Relaxed structures: P3121 Se(10-10) on P42/mnm GeO2(100)

3 cells of Se(10-10) on 5 of GeO2(100), with [1-210] along [010]; the film is strained by +2.0% and −4.8% in the plane and +3.0% along its normal. The learned potential PET-MAD placed the film on the substrate, for up to three pairs of terminations. DFT then relaxed up to 6 Å on each side of the interface, with the rest of the substrate held and the rest of the film rigid, and the same atoms of each slab alone.

The interface (Ge40O80Se54), relaxed in r2SCAN+rVV10:
174
Lattice="0 4.3996 0 -14.3764 0 0 0 0 56" pbc="T T F"
O -11.502 1.603 7.544
O -8.627 1.603 7.544
O -5.751 1.603 7.544
O -2.876 1.603 7.544
O -0.001 1.603 7.544
Ge -12.94 2.125 8.516
Ge -10.064 2.125 8.516
Ge -7.189 2.125 8.516
Ge -4.314 2.125 8.516
Ge -1.438 2.125 8.516
O -11.501 3.203 9.287
O -8.626 3.203 9.287
O -5.75 3.203 9.287
O -2.875 3.203 9.287
O 0 3.203 9.287
O -12.939 0.923 9.901
O -10.064 0.923 9.901
O -7.188 0.923 9.901
O -4.313 0.923 9.901
O -1.438 0.923 9.901
Ge -11.501 0.002 10.715
Ge -8.626 0.002 10.715
Ge -5.75 0.002 10.715
Ge -2.875 0.002 10.715
Ge 0 0.002 10.715
O -12.938 3.545 11.559
O -10.063 3.545 11.559
O -7.188 3.545 11.559
O -4.312 3.545 11.559
O -1.437 3.545 11.559
O -11.501 1.345 12.067
O -8.626 1.345 12.067
O -5.751 1.345 12.067
O -2.875 1.345 12.067
O 0 1.345 12.067
Ge -12.939 2.2 12.918
Ge -10.063 2.2 12.918
Ge -7.188 2.2 12.918
Ge -4.313 2.2 12.918
Ge -1.438 2.2 12.918
O -11.501 3.055 13.773
O -8.626 3.055 13.773
O -5.75 3.055 13.773
O -2.875 3.055 13.773
O 0 3.055 13.773
O -12.939 0.856 14.262
O -10.063 0.856 14.262
O -7.188 0.856 14.262
O -4.313 0.856 14.262
O -1.438 0.856 14.262
Ge -11.501 0 15.117
Ge -8.626 0 15.117
Ge -5.75 0 15.117
Ge -2.875 0 15.117
Ge 0 0 15.117
O -12.939 3.544 15.973
O -10.063 3.544 15.973
O -7.188 3.544 15.973
O -4.313 3.544 15.973
O -1.438 3.544 15.973
O -11.501 1.344 16.462
O -8.626 1.344 16.462
O -5.75 1.344 16.462
O -2.875 1.344 16.462
O 0 1.344 16.462
Ge -12.939 2.2 17.317
Ge -10.063 2.2 17.317
Ge -7.188 2.2 17.317
Ge -4.313 2.2 17.317
Ge -1.438 2.2 17.317
O -11.501 3.055 18.173
O -8.626 3.055 18.173
O -5.75 3.055 18.173
O -2.875 3.055 18.173
O 0 3.055 18.173
O -12.939 0.856 18.661
O -10.063 0.856 18.661
O -7.188 0.856 18.661
O -4.313 0.856 18.661
O -1.438 0.856 18.661
Ge -11.501 0 19.517
Ge -8.626 0 19.517
Ge -5.75 0 19.517
Ge -2.875 0 19.517
Ge 0 0 19.517
O -12.939 3.537 20.36
O -10.063 3.539 20.365
O -7.188 3.539 20.365
O -4.313 3.535 20.357
O -1.437 3.538 20.36
O -11.503 1.344 20.873
O -8.625 1.339 20.878
O -5.749 1.343 20.878
O -2.875 1.34 20.88
O -0.001 1.337 20.881
Ge -12.939 2.204 21.718
Ge -10.063 2.202 21.717
Ge -7.187 2.204 21.721
Ge -4.314 2.205 21.719
Ge -1.436 2.206 21.72
O -14.373 3.129 22.53
O -11.501 3.126 22.529
O -8.626 3.127 22.529
O -5.75 3.13 22.531
O -2.877 3.127 22.525
O -12.94 1.005 23.15
O -10.064 1.005 23.143
O -7.188 1.008 23.155
O -4.314 1.005 23.15
O -1.436 1.009 23.151
Ge -14.374 4.33 23.917
Ge -11.505 4.328 23.91
Ge -8.626 4.33 23.911
Ge -5.749 4.327 23.923
Ge -2.878 4.328 23.907
O -12.939 3.784 24.879
O -10.067 3.785 24.866
O -7.191 3.773 24.873
O -4.306 3.776 24.872
O -1.442 3.768 24.853
Se -5.524 2.032 27.121
Se -0.532 2.127 27.176
Se -10.169 2.075 27.336
Se -2.226 0.648 27.893
Se -7.054 0.548 28.122
Se -11.791 0.554 28.11
Se -3.848 2.123 28.781
Se -13.4 2.057 28.982
Se -8.59 2.067 29.089
Se -10.271 4.335 31.085
Se -5.462 4.374 31.085
Se -0.693 4.35 31.09
Se -11.882 2.845 31.983
Se -7.066 2.876 31.977
Se -2.299 2.85 31.962
Se -13.474 4.371 32.849
Se -8.682 4.371 32.849
Se -3.89 4.371 32.849
Se -10.273 2.167 34.929
Se -5.48 2.167 34.929
Se -0.688 2.167 34.929
Se -11.888 0.669 35.804
Se -7.096 0.669 35.804
Se -2.304 0.669 35.804
Se -13.474 2.171 36.694
Se -8.682 2.171 36.694
Se -3.89 2.171 36.694
Se -10.273 4.367 38.774
Se -5.48 4.367 38.774
Se -0.688 4.367 38.774
Se -11.888 2.869 39.649
Se -7.096 2.869 39.649
Se -2.304 2.869 39.649
Se -13.474 4.371 40.539
Se -8.682 4.371 40.539
Se -3.89 4.371 40.539
Se -10.273 2.167 42.62
Se -5.48 2.167 42.62
Se -0.688 2.167 42.62
Se -11.888 0.669 43.494
Se -7.096 0.669 43.494
Se -2.304 0.669 43.494
Se -13.493 2.15 44.378
Se -8.7 2.15 44.378
Se -3.908 2.15 44.378
Se -10.39 4.347 46.601
Se -5.598 4.347 46.601
Se -0.806 4.347 46.601
Se -11.976 2.869 47.534
Se -7.184 2.869 47.534
Se -2.391 2.869 47.534
Se -13.6 4.335 48.352
Se -8.808 4.335 48.352
Se -4.016 4.335 48.352

The strained slab of P3121 Se(10-10) alone (Se54), relaxed in r2SCAN+rVV10:
54
Lattice="0 4.3996 0 -14.3764 0 0 0 0 34.56" pbc="T T F"
Se -10.173 2.248 6.682
Se -5.383 2.248 6.681
Se -0.59 2.249 6.682
Se -11.794 0.777 7.537
Se -7.003 0.776 7.536
Se -2.211 0.777 7.536
Se -13.402 2.267 8.439
Se -8.609 2.267 8.44
Se -3.818 2.268 8.438
Se -10.277 0.064 10.63
Se -5.484 0.064 10.63
Se -0.692 0.064 10.63
Se -11.882 2.963 11.512
Se -7.09 2.963 11.512
Se -2.298 2.963 11.512
Se -13.486 0.074 12.396
Se -8.694 0.074 12.396
Se -3.902 0.074 12.396
Se -10.284 2.269 14.477
Se -5.492 2.269 14.477
Se -0.7 2.269 14.477
Se -11.899 0.771 15.351
Se -7.107 0.771 15.351
Se -2.315 0.771 15.351
Se -13.486 2.273 16.241
Se -8.694 2.273 16.241
Se -3.902 2.273 16.241
Se -10.284 0.069 18.322
Se -5.492 0.069 18.322
Se -0.7 0.069 18.322
Se -11.899 2.971 19.197
Se -7.107 2.971 19.197
Se -2.315 2.971 19.197
Se -13.486 0.074 20.086
Se -8.694 0.074 20.086
Se -3.902 0.074 20.086
Se -10.284 2.269 22.167
Se -5.492 2.269 22.167
Se -0.7 2.269 22.167
Se -11.899 0.771 23.042
Se -7.107 0.771 23.042
Se -2.315 0.771 23.042
Se -13.504 2.252 23.925
Se -8.712 2.252 23.925
Se -3.92 2.252 23.925
Se -10.401 0.05 26.148
Se -5.609 0.05 26.148
Se -0.817 0.05 26.148
Se -11.987 2.971 27.081
Se -7.195 2.971 27.081
Se -2.403 2.971 27.081
Se -13.612 0.037 27.899
Se -8.819 0.037 27.899
Se -4.027 0.037 27.899
